Relaxed structures from a DFT study of gaseous APTES; name: (3-aminopropyl)triethoxysilane

They can include metastable forms and fragments. An ion may have rearranged or come apart. Learned potentials proposed many of the starting structures.

The neutral form of the molecule with SMILES NCCC[Si](OCC)(OCC)OCC (9 C, 23 H, 1 N, 3 O and 1 Si atoms, singlet), relaxed in ωB97X-D3(BJ):
37
pbc="F F F"
N 2.727 0.568 2.36
C 2.692 -0.525 1.391
C 2.94 -0.148 -0.077
C 2.025 0.961 -0.622
Si 0.207 0.723 -0.353
O -0.184 1.122 1.185
C -1.284 0.606 1.932
C -0.869 -0.579 2.787
O -0.544 1.703 -1.435
C -1.888 2.15 -1.315
C -2.888 1.103 -1.783
O -0.288 -0.835 -0.546
C -0.248 -1.499 -1.803
C -1.081 -2.765 -1.733
H 3.582 1.106 2.271
H 1.946 1.195 2.206
H 3.435 -1.283 1.692
H 1.709 -1.012 1.481
H 3.995 0.157 -0.199
H 2.817 -1.061 -0.687
H 2.19 1.091 -1.704
H 2.285 1.934 -0.17
H -1.654 1.43 2.565
H -2.105 0.316 1.253
H -0.015 -0.312 3.428
H -0.578 -1.428 2.15
H -1.706 -0.897 3.43
H -1.979 3.062 -1.929
H -2.094 2.442 -0.27
H -2.823 0.191 -1.168
H -2.695 0.825 -2.831
H -3.915 1.495 -1.713
H -0.629 -0.831 -2.596
H 0.8 -1.743 -2.058
H -0.703 -3.432 -0.942
H -1.047 -3.305 -2.692
H -2.131 -2.524 -1.505

The cation of the molecule with SMILES NCCC[Si](OCC)(OCC)OCC (9 C, 23 H, 1 N, 3 O and 1 Si atoms, charge +1, doublet), relaxed in ωB97X-D3(BJ):
37
pbc="F F F"
N 1.342 -1.219 1.922
C 2.599 -0.7 1.521
C 2.44 0.74 0.904
C 1.684 0.789 -0.425
Si -0.077 0.182 -0.355
O -0.581 0.67 1.126
C -1.931 0.486 1.588
C -1.968 -0.478 2.759
O -0.999 0.591 -1.612
C -1.159 1.889 -2.204
C -1.799 2.878 -1.247
O -0.116 -1.477 -0.271
C -0.344 -2.36 -1.392
C 0.807 -2.329 -2.379
H 0.946 -0.983 2.829
H 0.715 -1.651 1.202
H 3.263 -0.633 2.396
H 3.019 -1.366 0.752
H 1.956 1.38 1.656
H 3.478 1.091 0.786
H 2.233 0.239 -1.207
H 1.666 1.842 -0.754
H -2.309 1.477 1.885
H -2.564 0.12 0.763
H -1.332 -0.117 3.584
H -1.644 -1.487 2.454
H -2.994 -0.566 3.149
H -1.786 1.743 -3.096
H -0.175 2.251 -2.549
H -1.163 3.058 -0.365
H -2.777 2.508 -0.903
H -1.957 3.843 -1.753
H -0.478 -3.365 -0.967
H -1.286 -2.062 -1.875
H 0.907 -1.335 -2.843
H 0.627 -3.055 -3.187
H 1.759 -2.595 -1.892

The neutral form of the molecule with SMILES [CH2]CCN (3 C, 8 H and 1 N atoms, doublet), relaxed in ωB97X-D3(BJ):
12
pbc="F F F"
C 1.57 0.165 0.065
C 0.423 -0.758 -0.15
C -0.899 -0.213 0.406
N -1.391 1.008 -0.225
H 2.42 0.18 -0.606
H 1.641 0.741 0.982
H 0.31 -0.98 -1.218
H 0.629 -1.728 0.335
H -0.782 -0.017 1.477
H -1.676 -0.978 0.314
H -0.683 1.733 -0.17
H -1.563 0.847 -1.211

The cation of the molecule with SMILES [CH2]CCN (3 C, 8 H and 1 N atoms, charge +1, singlet), relaxed in ωB97X-D3(BJ):
12
pbc="F F F"
C 0.911 0.503 -0.276
C 0.526 -0.976 -0.089
C -0.847 -0.509 0.427
N -0.55 0.907 -0.069
H 1.29 0.826 -1.243
H 1.51 0.924 0.529
H 0.466 -1.523 -1.029
H 1.132 -1.535 0.619
H -0.944 -0.489 1.51
H -1.744 -0.921 -0.029
H -0.722 1.664 0.591
H -1.027 1.13 -0.941

The anion of the molecule with SMILES [CH2]CCN (3 C, 8 H and 1 N atoms, charge -1, singlet), relaxed in ωB97X-D3(BJ):
12
pbc="F F F"
C 1.48 0.413 0.05
C 0.428 -0.683 -0.093
C -0.955 -0.211 0.398
N -1.404 1.026 -0.255
H 2.309 0.267 -0.659
H 1.907 0.411 1.067
H 0.318 -0.949 -1.158
H 0.639 -1.644 0.431
H -0.891 -0.013 1.476
H -1.72 -0.991 0.261
H -0.531 1.573 -0.286
H -1.581 0.801 -1.233

The neutral form of the molecule with SMILES CCO[Si](CCCN)OCC (7 C, 18 H, 1 N, 2 O and 1 Si atoms, doublet), relaxed in ωB97X-D3(BJ):
29
pbc="F F F"
C 0.699 -1.662 -2.169
C -0.233 -0.469 -2.009
O -0.928 -0.527 -0.773
Si -0.502 0.377 0.581
C 0.975 -0.423 1.457
C 0.704 -1.882 1.827
C -0.653 -2.002 2.52
N -1.659 -1.378 1.655
O 0.239 1.763 -0.027
C -0.486 2.787 -0.684
C 0.477 3.855 -1.175
H 1.187 -1.646 -3.157
H 0.14 -2.607 -2.075
H 1.486 -1.649 -1.399
H -0.986 -0.466 -2.818
H 0.343 0.468 -2.088
H 1.212 0.168 2.359
H 1.848 -0.329 0.791
H 0.689 -2.502 0.914
H 1.488 -2.302 2.48
H -0.893 -3.052 2.764
H -0.635 -1.439 3.467
H -2.507 -1.116 2.139
H -1.892 -1.943 0.846
H -1.229 3.228 0.007
H -1.055 2.37 -1.538
H -0.067 4.668 -1.684
H 1.204 3.425 -1.882
H 1.037 4.284 -0.329

The cation of the molecule with SMILES CCO[Si](CCCN)OCC (7 C, 18 H, 1 N, 2 O and 1 Si atoms, charge +1, singlet), relaxed in ωB97X-D3(BJ):
29
pbc="F F F"
C 1.216 -0.723 -2.431
C -0.292 -0.598 -2.342
O -0.772 -0.752 -0.988
Si -0.129 -0.164 0.365
C 1.182 -1.11 1.257
C 0.399 -2.102 2.141
C -0.82 -1.38 2.712
N -1.507 -0.704 1.552
O 0.03 1.425 0.474
C -0.649 2.454 -0.28
C 0.324 3.155 -1.206
H 1.541 -0.601 -3.475
H 1.555 -1.711 -2.084
H 1.724 0.057 -1.837
H -0.793 -1.379 -2.932
H -0.636 0.379 -2.715
H 1.774 -0.415 1.875
H 1.878 -1.619 0.576
H 0.066 -2.968 1.544
H 1.012 -2.502 2.962
H -1.527 -2.044 3.228
H -0.514 -0.583 3.406
H -2.098 0.066 1.861
H -2.112 -1.361 1.056
H -1.069 3.157 0.455
H -1.486 2.007 -0.843
H -0.188 3.973 -1.736
H 0.731 2.462 -1.958
H 1.161 3.583 -0.635

The anion of the molecule with SMILES CCO[Si](CCCN)OCC (7 C, 18 H, 1 N, 2 O and 1 Si atoms, charge -1, singlet), relaxed in ωB97X-D3(BJ):
29
pbc="F F F"
C -0.911 2.96 2.436
C -0.094 1.885 1.725
O 0.011 2.184 0.359
Si 0.352 0.964 -0.836
C 1.859 0.076 0.034
C 2.725 -0.845 -0.837
C 2.11 -2.219 -1.136
N 0.859 -2.219 -1.898
O -0.842 -0.243 -0.341
C -2.188 -0.008 -0.642
C -2.973 -1.315 -0.621
H -0.443 3.949 2.303
H -1.928 3.008 2.013
H -0.991 2.752 3.519
H 0.912 1.824 2.193
H -0.57 0.896 1.877
H 2.49 0.915 0.388
H 1.526 -0.469 0.939
H 2.937 -0.342 -1.802
H 3.713 -1.024 -0.364
H 2.851 -2.834 -1.682
H 1.917 -2.744 -0.183
H 0.138 -1.759 -1.344
H 0.969 -1.616 -2.709
H -2.288 0.475 -1.639
H -2.633 0.703 0.088
H -2.569 -2.019 -1.366
H -4.041 -1.142 -0.845
H -2.897 -1.793 0.37

The neutral form of the molecule with SMILES [CH2]C[Si](OCC)(OCC)OCC (8 C, 19 H, 3 O and 1 Si atoms, doublet), relaxed in ωB97X-D3(BJ):
31
pbc="F F F"
C -0.206 0.529 3.27
C 1.038 0.457 2.462
Si 0.616 0.533 0.644
O -0.158 1.909 0.233
C -1.573 2.064 0.192
C -2.108 1.821 -1.209
O -0.404 -0.693 0.239
C -0.088 -2.056 0.488
C -1.077 -2.945 -0.244
O 2.03 0.464 -0.17
C 2.146 0.71 -1.57
C 1.81 -0.524 -2.392
H -0.79 -0.372 3.48
H -0.66 1.495 3.507
H 1.718 1.301 2.671
H 1.6 -0.476 2.643
H -2.054 1.378 0.91
H -1.795 3.094 0.519
H -1.908 0.785 -1.519
H -1.627 2.504 -1.928
H -3.196 1.992 -1.243
H 0.943 -2.272 0.153
H -0.128 -2.253 1.575
H -2.104 -2.731 0.088
H -0.86 -4.007 -0.05
H -1.022 -2.77 -1.33
H 1.495 1.554 -1.855
H 3.188 1.021 -1.753
H 0.759 -0.818 -2.246
H 1.967 -0.325 -3.465
H 2.452 -1.37 -2.101

The cation of the molecule with SMILES [CH2]C[Si](OCC)(OCC)OCC (8 C, 19 H, 3 O and 1 Si atoms, charge +1, singlet), relaxed in ωB97X-D3(BJ):
31
pbc="F F F"
C 0.395 1.457 2.248
C 1.54 0.74 2.177
Si 0.138 0.077 0.343
O -0.803 1.192 -0.284
C -2.246 1.318 -0.157
C -2.943 0.491 -1.215
O -0.555 -1.138 1.092
C -0.226 -2.552 1.001
C -0.796 -3.155 -0.265
O 1.455 -0.247 -0.481
C 1.982 0.456 -1.638
C 2.694 1.729 -1.231
H 0.343 2.483 1.873
H -0.495 1.054 2.747
H 2.447 1.159 1.733
H 1.608 -0.268 2.602
H -2.544 1.007 0.857
H -2.46 2.389 -0.27
H -2.728 -0.581 -1.086
H -2.627 0.8 -2.223
H -4.032 0.632 -1.137
H 0.87 -2.661 1.041
H -0.656 -3.012 1.901
H -1.89 -3.036 -0.298
H -0.568 -4.232 -0.298
H -0.356 -2.69 -1.161
H 2.666 -0.254 -2.122
H 1.149 0.664 -2.327
H 3.533 1.515 -0.55
H 3.105 2.223 -2.124
H 2.002 2.439 -0.75

The anion of the molecule with SMILES [CH2]C[Si](OCC)(OCC)OCC (8 C, 19 H, 3 O and 1 Si atoms, charge -1, singlet), relaxed in ωB97X-D3(BJ):
31
pbc="F F F"
C -0.707 0.373 2.504
C 0.782 0.843 2.74
Si 0.529 0.338 0.989
O -0.234 1.404 -0.097
C -1.611 1.647 -0.134
C -2.006 2.125 -1.529
O 0.402 -1.301 0.536
C -0.811 -1.981 0.397
C -1.247 -2.039 -1.067
O 2.073 0.521 0.246
C 2.282 0.185 -1.095
C 3.168 -1.053 -1.227
H -0.957 -0.549 3.056
H -1.465 1.147 2.715
H 0.901 1.916 2.959
H 1.378 0.242 3.444
H -2.19 0.744 0.136
H -1.894 2.418 0.612
H -1.77 1.355 -2.282
H -1.447 3.037 -1.796
H -3.087 2.346 -1.581
H -0.686 -3.015 0.781
H -1.6 -1.502 1.007
H -1.401 -1.021 -1.458
H -2.189 -2.605 -1.181
H -0.471 -2.522 -1.683
H 1.325 0.003 -1.622
H 2.764 1.039 -1.616
H 2.674 -1.908 -0.74
H 3.357 -1.302 -2.287
H 4.138 -0.885 -0.728

The neutral form of the molecule with SMILES CCO[Si]([O])(CCCN)OCC (7 C, 18 H, 1 N, 3 O and 1 Si atoms, doublet), relaxed in ωB97X-D3(BJ):
30
pbc="F F F"
C -1.559 -3.27 -0.763
C -1.37 -2.291 0.386
O -1.269 -0.957 -0.076
Si 0.184 -0.18 -0.342
O 0.926 -1.302 -1.328
C 0.923 0.048 1.374
C 2.413 0.399 1.361
C 2.693 1.346 0.197
N 2.2 0.689 -1.021
O -0.331 1.238 -1.025
C -1.685 1.669 -1.082
C -2.167 2.206 0.257
H -2.452 -3.003 -1.35
H -0.686 -3.248 -1.433
H -1.685 -4.297 -0.383
H -0.475 -2.573 0.973
H -2.233 -2.341 1.074
H 0.342 0.853 1.857
H 0.737 -0.86 1.969
H 2.75 0.853 2.308
H 3.014 -0.516 1.219
H 2.12 2.277 0.323
H 3.762 1.609 0.12
H 2.848 -0.002 -1.38
H 1.938 1.329 -1.759
H -2.331 0.84 -1.412
H -1.732 2.46 -1.849
H -3.193 2.597 0.169
H -2.168 1.407 1.014
H -1.514 3.022 0.606

The cation of the molecule with SMILES CCO[Si]([O])(CCCN)OCC (7 C, 18 H, 1 N, 3 O and 1 Si atoms, charge +1, singlet), relaxed in ωB97X-D3(BJ):
30
pbc="F F F"
C -1.376 -1.766 2.686
C -2.206 -1.083 1.615
O -1.468 -0.066 0.921
Si -0.093 -0.236 0.095
O -0.012 -1.602 -0.808
C 1.476 -0.265 1.122
C 2.635 0.633 0.623
C 3.145 0.229 -0.72
N 2.475 0.432 -1.792
O 0.045 1.11 -0.866
C -1.079 1.908 -1.31
C -1.966 1.147 -2.275
H -0.522 -2.309 2.248
H -0.998 -1.033 3.416
H -1.991 -2.5 3.228
H -3.08 -0.58 2.054
H -2.579 -1.818 0.881
H 1.218 0.084 2.134
H 1.816 -1.307 1.234
H 2.283 1.675 0.55
H 3.476 0.607 1.33
H 4.117 -0.27 -0.824
H -0.757 -1.869 -1.356
H 1.518 0.847 -1.717
H 2.825 0.126 -2.693
H -0.648 2.803 -1.784
H -1.644 2.228 -0.422
H -2.772 1.802 -2.64
H -1.396 0.791 -3.148
H -2.441 0.285 -1.78

The anion of the molecule with SMILES CCO[Si]([O])(CCCN)OCC (7 C, 18 H, 1 N, 3 O and 1 Si atoms, charge -1, singlet), relaxed in ωB97X-D3(BJ):
30
pbc="F F F"
C -0.924 -2.323 -1.546
C -1.564 -1.776 -0.274
O -0.608 -1.219 0.597
Si -0.143 0.387 0.362
O 0.173 0.799 -1.113
C 1.232 0.552 1.646
C 2.421 -0.415 1.547
C 3.285 -0.275 0.283
N 2.689 -0.709 -0.979
O -1.432 1.266 1.019
C -1.925 2.396 0.339
C -2.932 2.02 -0.742
H -0.418 -1.502 -2.076
H -0.178 -3.096 -1.298
H -1.685 -2.774 -2.209
H -2.089 -2.588 0.269
H -2.334 -1.027 -0.544
H 1.597 1.596 1.602
H 0.751 0.438 2.634
H 3.088 -0.28 2.424
H 2.05 -1.455 1.603
H 3.58 0.784 0.166
H 4.225 -0.839 0.441
H 1.883 -0.112 -1.207
H 2.301 -1.64 -0.857
H -1.098 2.961 -0.131
H -2.404 3.059 1.087
H -3.352 2.922 -1.222
H -2.425 1.415 -1.509
H -3.762 1.435 -0.311

The neutral form of the molecule with SMILES [CH2]CC[Si](OCC)(OCC)OCC (9 C, 21 H, 3 O and 1 Si atoms, doublet), relaxed in ωB97X-D3(BJ):
34
pbc="F F F"
C -0.012 -2.658 2.064
C -1.186 -1.791 2.378
C -1.837 -1.127 1.153
Si -0.716 0.033 0.233
O 0.113 1.011 1.246
C 1.491 0.893 1.587
C 2.363 1.685 0.627
O 0.434 -0.743 -0.658
C 0.09 -1.669 -1.681
C 1.289 -1.895 -2.583
O -1.685 0.925 -0.738
C -1.16 1.966 -1.559
C -1.351 3.325 -0.907
H 0.351 -3.383 2.798
H 0.599 -2.478 1.174
H -0.875 -0.992 3.085
H -1.937 -2.379 2.937
H -2.716 -0.54 1.467
H -2.216 -1.894 0.456
H 1.794 -0.168 1.593
H 1.601 1.276 2.615
H 3.42 1.636 0.937
H 2.055 2.742 0.609
H 2.281 1.275 -0.391
H -0.766 -1.286 -2.267
H -0.23 -2.623 -1.221
H 2.141 -2.281 -2.002
H 1.598 -0.951 -3.058
H 1.048 -2.622 -3.374
H -1.689 1.921 -2.526
H -0.088 1.787 -1.766
H -2.418 3.51 -0.711
H -0.81 3.37 0.05
H -0.974 4.125 -1.565

The cation of the molecule with SMILES [CH2]CC[Si](OCC)(OCC)OCC (9 C, 21 H, 3 O and 1 Si atoms, charge +1, singlet), relaxed in ωB97X-D3(BJ):
34
pbc="F F F"
C -0.154 -2.312 1.327
C -0.292 -1.254 2.412
C -1.172 -0.108 1.873
Si -0.63 0.095 0.119
O 0.569 1.105 -0.22
C 1.665 1.479 0.639
C 2.362 2.693 0.062
O 0.039 -1.558 0.078
C 0.415 -2.288 -1.147
C 1.918 -2.382 -1.261
O -1.703 0.06 -1.065
C -2.079 1.161 -1.925
C -2.717 2.283 -1.131
H 0.72 -2.964 1.455
H -1.064 -2.917 1.196
H 0.708 -0.876 2.677
H -0.714 -1.715 3.318
H -1.069 0.808 2.472
H -2.238 -0.389 1.883
H 2.357 0.623 0.712
H 1.276 1.692 1.65
H 3.207 2.981 0.706
H 1.669 3.544 -0.003
H 2.749 2.476 -0.944
H -0.043 -1.716 -1.964
H -0.082 -3.266 -1.081
H 2.361 -2.933 -0.418
H 2.371 -1.381 -1.318
H 2.17 -2.925 -2.185
H -2.78 0.74 -2.659
H -1.181 1.508 -2.459
H -3.605 1.926 -0.588
H -2.003 2.714 -0.408
H -3.031 3.093 -1.807

The anion of the molecule with SMILES [CH2]CC[Si](OCC)(OCC)OCC (9 C, 21 H, 3 O and 1 Si atoms, charge -1, singlet), relaxed in ωB97X-D3(BJ):
34
pbc="F F F"
C 0.244 -0.143 2.382
C -0.489 -1.491 2.533
C -1.617 -1.254 1.51
Si -0.485 -0.038 0.524
O -0.308 1.663 0.304
C 0.7 2.427 0.898
C 2.05 2.243 0.206
O 0.831 -0.889 -0.163
C 0.672 -1.84 -1.178
C 1.74 -2.921 -1.04
O -1.552 -0.072 -0.871
C -1.296 0.621 -2.054
C -2.218 1.829 -2.217
H 1.327 -0.155 2.607
H -0.235 0.608 3.041
H -0.817 -1.752 3.56
H 0.163 -2.311 2.183
H -2.449 -0.691 1.973
H -2.046 -2.136 1.005
H 0.811 2.187 1.972
H 0.398 3.493 0.838
H 2.823 2.884 0.668
H 1.971 2.502 -0.863
H 2.365 1.191 0.275
H 0.758 -1.367 -2.179
H -0.334 -2.298 -1.14
H 1.644 -3.429 -0.067
H 2.748 -2.476 -1.089
H 1.65 -3.675 -1.842
H -1.448 -0.066 -2.916
H -0.245 0.967 -2.107
H -3.274 1.509 -2.185
H -2.043 2.533 -1.39
H -2.038 2.347 -3.177
